Relaxed structures from a DFT study of one Ca atom on free-standing monolayer 1H-MoS2 with one Mo vacancy

They can include metastable forms and reference structures, such as a clean host or a free molecule. Learned potentials proposed many of the starting structures, and made any amorphous part.

A slab (CaMo26S54), relaxed in r2SCAN+rVV10:
81
Lattice="14.2758 8.2421 0 -14.2758 8.2421 0 0 0 17" pbc="T T F"
S -0.002 1.952 6.041
S -7.913 4.57 6.093
S -4.739 4.569 6.082
S -1.586 4.613 6.088
S 1.584 4.613 6.088
S 4.736 4.568 6.082
S 7.911 4.57 6.093
S -9.482 7.31 6.117
S -6.319 7.317 6.081
S -3.154 7.346 6.09
S 3.152 7.346 6.09
S 6.316 7.317 6.08
S 9.48 7.31 6.117
S -0.001 7.359 6.096
S -11.136 10.039 6.115
S 11.133 10.039 6.114
S -7.939 10.069 6.087
S -4.758 10.077 6.099
S -1.569 10.112 6.132
S 1.567 10.112 6.131
S 4.755 10.077 6.099
S 7.937 10.069 6.087
S -3.189 12.819 6.15
S 3.187 12.819 6.15
S -0.001 12.911 6.23
S -12.693 7.337 6.332
S 12.69 7.337 6.331
Mo -4.747 2.743 7.646
Mo 4.745 2.743 7.646
Mo -1.551 2.772 7.638
Mo 1.548 2.773 7.639
Mo -6.32 5.484 7.642
Mo -3.17 5.512 7.643
Mo -0.001 5.526 7.645
Mo 3.168 5.512 7.643
Mo 6.318 5.484 7.641
Mo -7.887 8.236 7.647
Mo -4.748 8.239 7.646
Mo 4.746 8.239 7.645
Mo 7.885 8.236 7.647
Mo -6.361 10.983 7.649
Mo 6.359 10.983 7.649
Mo -9.467 5.475 7.681
Mo 9.465 5.475 7.681
Mo -11.028 8.22 7.707
Mo 11.026 8.22 7.707
Mo -1.582 8.258 7.665
Mo 1.579 8.258 7.665
Mo -3.192 10.975 7.683
Mo -0.001 11.005 7.717
Mo 3.19 10.974 7.683
Mo -1.691 13.744 7.761
Mo 1.688 13.744 7.762
S -0.001 1.831 9.137
S -3.157 1.848 9.206
S 3.155 1.848 9.206
S -7.879 4.56 9.217
S -4.741 4.574 9.2
S -1.584 4.604 9.196
S 1.582 4.604 9.195
S 4.738 4.574 9.2
S 7.876 4.56 9.216
S -9.407 7.313 9.23
S -6.312 7.312 9.203
S -3.169 7.329 9.209
S -0.001 7.337 9.219
S 3.167 7.329 9.209
S 6.31 7.312 9.202
S 9.405 7.313 9.229
S -7.939 10.07 9.203
S -4.787 10.053 9.215
S -1.599 10.065 9.243
S 1.597 10.065 9.243
S 4.785 10.053 9.215
S 7.937 10.07 9.202
S -3.273 12.764 9.266
S -0.001 12.838 9.286
S 3.271 12.764 9.267
S -12.399 7.266 9.408
S 12.397 7.266 9.408
Ca -0.001 14.948 10.959

A slab (CaMo26S54), relaxed in r2SCAN+rVV10:
81
Lattice="14.2758 8.2421 0 -14.2758 8.2421 0 0 0 17" pbc="T T F"
S -7.904 4.568 6.142
S 7.902 4.568 6.141
S -6.331 7.313 6.138
S -3.16 7.334 6.144
S 3.158 7.334 6.144
S 6.329 7.313 6.138
S -4.777 10.066 6.136
S -1.577 10.096 6.147
S 1.575 10.097 6.147
S 4.775 10.066 6.136
S -3.123 1.813 6.228
S 3.12 1.813 6.229
S -4.736 4.564 6.16
S -1.58 4.577 6.203
S 1.578 4.577 6.203
S 4.734 4.564 6.16
S -9.493 7.323 6.174
S -0.001 7.335 6.154
S 9.491 7.323 6.174
S -7.958 10.072 6.155
S 7.956 10.073 6.155
S -3.219 12.796 6.158
S 3.217 12.796 6.158
S -0.001 12.899 6.194
S 12.637 7.295 6.303
S 1.635 15.538 6.304
S -0.001 1.77 6.426
Mo -4.748 2.746 7.737
Mo 4.746 2.746 7.737
Mo -9.47 5.471 7.717
Mo -6.327 5.485 7.704
Mo -3.178 5.523 7.721
Mo -0.001 5.534 7.744
Mo 3.175 5.523 7.721
Mo 6.324 5.485 7.704
Mo 9.468 5.471 7.716
Mo -7.896 8.235 7.708
Mo -4.756 8.24 7.694
Mo 4.754 8.24 7.694
Mo 7.894 8.235 7.708
Mo -1.583 8.264 7.705
Mo 1.581 8.264 7.705
Mo -6.363 10.982 7.7
Mo -3.195 10.966 7.702
Mo -0.001 11.019 7.713
Mo 3.193 10.966 7.702
Mo 6.361 10.982 7.7
Mo -1.689 13.731 7.734
Mo 1.687 13.731 7.734
Mo -1.579 2.795 7.812
Mo 1.577 2.795 7.812
Mo -11.035 8.22 7.779
Mo 11.032 8.22 7.779
S -7.895 4.559 9.268
S -4.755 4.59 9.277
S 4.753 4.59 9.277
S 7.893 4.559 9.268
S -1.611 4.673 9.309
S 1.608 4.673 9.309
S -9.416 7.297 9.286
S -6.317 7.317 9.26
S 6.315 7.317 9.26
S 9.414 7.297 9.285
S -3.172 7.359 9.264
S -0.001 7.374 9.277
S 3.17 7.359 9.264
S -11.088 10.073 9.322
S -7.924 10.067 9.27
S -4.778 10.058 9.255
S -1.586 10.091 9.262
S 1.584 10.091 9.262
S 4.776 10.058 9.256
S 7.922 10.067 9.27
S 11.086 10.072 9.322
S -3.249 12.757 9.274
S 3.247 12.757 9.274
S -0.001 12.874 9.257
S -12.433 7.182 9.415
S 12.431 7.182 9.414
S -0.001 2.13 9.507
Ca -0.001 16.447 10.864

A slab (CaMo26S54), relaxed in r2SCAN+rVV10:
81
Lattice="14.2758 8.2421 0 -14.2758 8.2421 0 0 0 17" pbc="T T F"
S -0.001 2.098 6.904
S -7.883 4.55 6.935
S -4.74 4.569 6.94
S 4.738 4.569 6.94
S 7.881 4.55 6.935
S -1.603 4.687 6.933
S 1.601 4.687 6.934
S -12.46 7.193 6.904
S 12.458 7.193 6.904
S -9.416 7.285 6.934
S -6.316 7.308 6.936
S 6.314 7.308 6.936
S 9.414 7.285 6.933
S -3.172 7.361 6.936
S -0.001 7.383 6.935
S 3.17 7.361 6.936
S -7.95 10.062 6.94
S -4.79 10.057 6.936
S -1.588 10.095 6.94
S 1.586 10.095 6.94
S 4.788 10.057 6.936
S 7.948 10.062 6.94
S -3.26 12.752 6.933
S 3.258 12.752 6.933
S -3.137 1.811 6.97
S 3.135 1.811 6.97
S -0.001 12.863 6.97
Ca -0.001 0 8.501
Mo -4.742 2.737 8.499
Mo 4.74 2.737 8.499
Mo -1.582 2.89 8.5
Mo 1.58 2.89 8.5
Mo -9.449 5.455 8.499
Mo -6.316 5.478 8.499
Mo -3.183 5.543 8.499
Mo 3.181 5.543 8.499
Mo 6.314 5.479 8.499
Mo 9.447 5.455 8.499
Mo -0.001 5.574 8.499
Mo -10.983 8.166 8.5
Mo -7.885 8.227 8.499
Mo -4.76 8.242 8.499
Mo 4.758 8.242 8.499
Mo 7.883 8.227 8.499
Mo 10.981 8.166 8.5
Mo -1.588 8.276 8.499
Mo 1.586 8.276 8.499
Mo -6.375 10.972 8.499
Mo -3.21 10.956 8.499
Mo -0.001 11.01 8.499
Mo 3.208 10.956 8.499
Mo 6.373 10.971 8.499
Mo -1.714 13.67 8.499
Mo 1.712 13.67 8.499
S -3.137 1.811 10.03
S 3.135 1.811 10.03
S -0.001 12.863 10.029
S -0.001 2.099 10.096
S -7.883 4.55 10.064
S -4.74 4.569 10.059
S 4.738 4.569 10.059
S 7.881 4.55 10.064
S -1.603 4.688 10.066
S 1.601 4.688 10.065
S -12.459 7.192 10.096
S 12.457 7.192 10.096
S -9.416 7.285 10.065
S -6.316 7.308 10.062
S 6.314 7.308 10.062
S 9.414 7.285 10.065
S -3.172 7.361 10.062
S -0.001 7.383 10.064
S 3.17 7.361 10.062
S -7.95 10.062 10.059
S -4.79 10.057 10.062
S -1.588 10.095 10.059
S 1.586 10.095 10.059
S 4.788 10.057 10.062
S 7.948 10.062 10.059
S -3.26 12.752 10.065
S 3.258 12.752 10.066
